Relaxed crystal structures

Sb2OSeS (C2/m), relaxed in HSE06+D3:
{"group": "C2/m", "cell": {"a": 10.877, "b": 4.01, "c": 10.058, "beta": 104.69}, "sites": [["Sb", "4i", 0.107, 0, 0.3876], ["Sb", "4i", 0.2023, 0, 0.8625], ["O", "4i", 0.2491, 0, 0.0695], ["S", "4i", 0.3345, 0, 0.4112], ["Se", "4i", 0.4261, 0, 0.8106]]}

SnSbSe2F (C2/m), relaxed in HSE06+D3:
{"group": "C2/m", "cell": {"a": 11.204, "b": 4.128, "c": 10.243, "beta": 103.64}, "sites": [["Sb", "4i", 0.1085, 0, 0.3743], ["Sn", "4i", 0.1848, 0, 0.8403], ["F", "4i", 0.2534, 0, 0.0685], ["Se", "4i", 0.343, 0, 0.4097], ["Se", "4i", 0.4179, 0, 0.8109]]}

SnSbSe2F (P21/m), relaxed in HSE06+D3:
{"group": "P2_1/m", "cell": {"a": 5.905, "b": 4.111, "c": 10.144, "beta": 79.57}, "sites": [["Sb", "2e", 0.2457, 0.25, 0.4306], ["Sn", "2e", 0.3487, 0.25, 0.8772], ["F", "2e", 0.5336, 0.25, 0.0627], ["Se", "2e", 0.6831, 0.25, 0.3643], ["Se", "2e", 0.7908, 0.25, 0.745]]}

SnSbSeSF (C2/m), relaxed in HSE06+D3:
{"group": "C2/m", "cell": {"a": 11.135, "b": 4.072, "c": 10.04, "beta": 104.17}, "sites": [["Sb", "4i", 0.1087, 0, 0.3838], ["Sn", "4i", 0.1876, 0, 0.8338], ["F", "4i", 0.2472, 0, 0.0691], ["S", "4i", 0.3313, 0, 0.4087], ["Se", "4i", 0.4236, 0, 0.8075]]}

MgSbSe2Cl (P21/m), relaxed in HSE06+D3:
{"group": "P2_1/m", "cell": {"a": 6.798, "b": 3.822, "c": 9.61, "beta": 94.04}, "sites": [["Sb", "2e", 0.2688, 0.75, 0.0609], ["Se", "2e", 0.9363, 0.75, 0.1715], ["Se", "2e", 0.4198, 0.25, 0.2289], ["Mg", "2e", 0.0802, 0.25, 0.3516], ["Cl", "2e", 0.208, 0.75, 0.5067]]}

MgSbSe2I (P21/m), relaxed in HSE06+D3:
{"group": "P2_1/m", "cell": {"a": 7.594, "b": 3.956, "c": 9.37, "beta": 90.93}, "sites": [["Sb", "2e", 0.2486, 0.75, 0.0145], ["Se", "2e", 0.9696, 0.75, 0.1716], ["Se", "2e", 0.3907, 0.25, 0.174], ["Mg", "2e", 0.098, 0.25, 0.3346], ["I", "2e", 0.2435, 0.75, 0.525]]}

SnSbSeSF (C2/m), relaxed in HSE06+D3:
{"group": "C2/m", "cell": {"a": 11.019, "b": 4.076, "c": 10.133, "beta": 101.18}, "sites": [["Sb", "4i", 0.1124, 0, 0.3707], ["Sn", "4i", 0.1775, 0, 0.8428], ["F", "4i", 0.2584, 0, 0.0699], ["Se", "4i", 0.3495, 0, 0.4102], ["S", "4i", 0.3989, 0, 0.7988]]}

Sb4O2TeSeS2 (Cm), relaxed in HSE06+D3:
{"group": "Cm", "cell": {"a": 11.103, "b": 4.051, "c": 10.271, "beta": 102.71}, "sites": [["Sb", "2a", 0.106, 0, 0.372], ["Sb", "2a", 0.8876, 0, 0.6426], ["Sb", "2a", 0.1868, 0, 0.8663], ["Sb", "2a", 0.7899, 0, 0.1265], ["O", "2a", 0.2439, 0, 0.0667], ["O", "2a", 0.7265, 0, 0.9277], ["Te", "2a", 0.3613, 0, 0.415], ["Se", "2a", 0.6494, 0, 0.5875], ["S", "2a", 0.3947, 0, 0.8171], ["S", "2a", 0.5896, 0, 0.1967]]}

BiSbOSe2 (C2/m), relaxed in HSE06+D3:
{"group": "C2/m", "cell": {"a": 11.063, "b": 4.087, "c": 10.472, "beta": 104.47}, "sites": [["Bi", "4i", 0.1038, 0, 0.3729], ["Sb", "4i", 0.205, 0, 0.87], ["O", "4i", 0.2548, 0, 0.0676], ["Se", "4i", 0.3521, 0, 0.4118], ["Se", "4i", 0.425, 0, 0.8237]]}

GeSbSe2F (C2/m), relaxed in HSE06+D3:
{"group": "C2/m", "cell": {"a": 10.96, "b": 4.073, "c": 9.942, "beta": 103.34}, "sites": [["Sb", "4i", 0.1058, 0, 0.3733], ["Ge", "4i", 0.2007, 0, 0.8509], ["F", "4i", 0.2571, 0, 0.0656], ["Se", "4i", 0.3446, 0, 0.405], ["Se", "4i", 0.4196, 0, 0.8208]]}

PbSbSeSF (C2/m), relaxed in HSE06+D3:
{"group": "C2/m", "cell": {"a": 11.232, "b": 3.959, "c": 10.798, "beta": 107.73}, "sites": [["Sb", "4i", 0.099, 0, 0.3945], ["Pb", "4i", 0.2136, 0, 0.833], ["F", "4i", 0.1979, 0, 0.0539], ["S", "4i", 0.3167, 0, 0.4025], ["Se", "4i", 0.4591, 0, 0.7896]]}

PbSbS2F (C2/m), relaxed in HSE06+D3:
{"group": "C2/m", "cell": {"a": 10.936, "b": 3.879, "c": 10.868, "beta": 107.24}, "sites": [["Sb", "4i", 0.0969, 0, 0.3913], ["Pb", "4i", 0.2153, 0, 0.8328], ["F", "4i", 0.1926, 0, 0.0534], ["S", "4i", 0.3215, 0, 0.4042], ["S", "4i", 0.451, 0, 0.7775]]}

PbSbSeSF (C2/m), relaxed in r2SCAN+rVV10:
{"group": "C2/m", "cell": {"a": 11.477, "b": 4.029, "c": 10.823, "beta": 107.08}, "sites": [["Sb", "4i", 0.1042, 0, 0.3906], ["Pb", "4i", 0.2086, 0, 0.8337], ["F", "4i", 0.2085, 0, 0.0583], ["S", "4i", 0.3193, 0, 0.403], ["Se", "4i", 0.4515, 0, 0.7935]]}

PbSb3OSe2S2F (C2/m), relaxed in r2SCAN+rVV10:
{"group": "C2/m", "cell": {"a": 11.336, "b": 4.062, "c": 21.024, "beta": 104.83}, "sites": [["O", "4i", 0.2572, 0, 0.0339], ["Sb", "4i", 0.8027, 0, 0.0654], ["Se", "4i", 0.5897, 0, 0.0951], ["Sb", "4i", 0.1313, 0, 0.1909], ["S", "4i", 0.3483, 0, 0.2002], ["S", "4i", 0.6907, 0, 0.2923], ["Sb", "4i", 0.9099, 0, 0.3008], ["Se", "4i", 0.4533, 0, 0.3951], ["Pb", "4i", 0.2092, 0, 0.4158], ["F", "4i", 0.7877, 0, 0.4692]]}

PbSb3OSe3SF (C2/m), relaxed in HSE06+D3:
{"group": "C2/m", "cell": {"a": 11.074, "b": 4.009, "c": 21.142, "beta": 106.15}, "sites": [["O", "4i", 0.2491, 0, 0.033], ["Sb", "4i", 0.7976, 0, 0.0662], ["Se", "4i", 0.5753, 0, 0.0879], ["Sb", "4i", 0.113, 0, 0.1824], ["S", "4i", 0.3368, 0, 0.1956], ["Se", "4i", 0.6739, 0, 0.2884], ["Sb", "4i", 0.9082, 0, 0.2947], ["Se", "4i", 0.4545, 0, 0.3886], ["Pb", "4i", 0.211, 0, 0.4158], ["F", "4i", 0.7978, 0, 0.4709]]}

PbSb3OSe4F (C2/m), relaxed in HSE06+D3:
{"group": "C2/m", "cell": {"a": 11.116, "b": 4.041, "c": 21.256, "beta": 105.76}, "sites": [["O", "4i", 0.2537, 0, 0.0334], ["Sb", "4i", 0.8011, 0, 0.065], ["Se", "4i", 0.5825, 0, 0.0902], ["Sb", "4i", 0.1193, 0, 0.1837], ["Se", "4i", 0.3543, 0, 0.1975], ["Se", "4i", 0.6787, 0, 0.2894], ["Sb", "4i", 0.9148, 0, 0.3022], ["Se", "4i", 0.4557, 0, 0.3947], ["Pb", "4i", 0.2109, 0, 0.4167], ["F", "4i", 0.7937, 0, 0.4705]]}

Sb2OSeS (P-1), relaxed in HSE06+D3:
{"group": "P-1", "cell": {"a": 8.072, "b": 10.569, "c": 5.765, "alpha": 101.9, "beta": 110.46, "gamma": 100.98}, "sites": [["Sb", "2i", 0.1678, 0.633, 0.0371], ["Sb", "2i", 0.6624, 0.6319, 0.0203], ["Sb", "2i", 0.1261, 0.8517, 0.6424], ["Sb", "2i", 0.6462, 0.8933, 0.6726], ["S", "2i", 0.8054, 0.6939, 0.501], ["S", "2i", 0.2926, 0.6878, 0.5134], ["Se", "2i", 0.0361, 0.9114, 0.2114], ["Se", "2i", 0.5246, 0.9123, 0.2114], ["O", "2i", 0.9011, 0.5691, 0.0412], ["O", "2i", 0.4122, 0.5706, 0.0717]]}

Sb2OSeS (P21/m), relaxed in HSE06+D3:
{"group": "P2_1/m", "cell": {"a": 4.115, "b": 3.795, "c": 13.43, "beta": 91.62}, "sites": [["Sb", "2e", 0.3491, 0.25, 0.0924], ["Sb", "2e", 0.2818, 0.25, 0.6386], ["Se", "2e", 0.2752, 0.25, 0.3837], ["S", "2e", 0.2479, 0.25, 0.8161], ["O", "2e", 0.7178, 0.25, -0.0035]]}
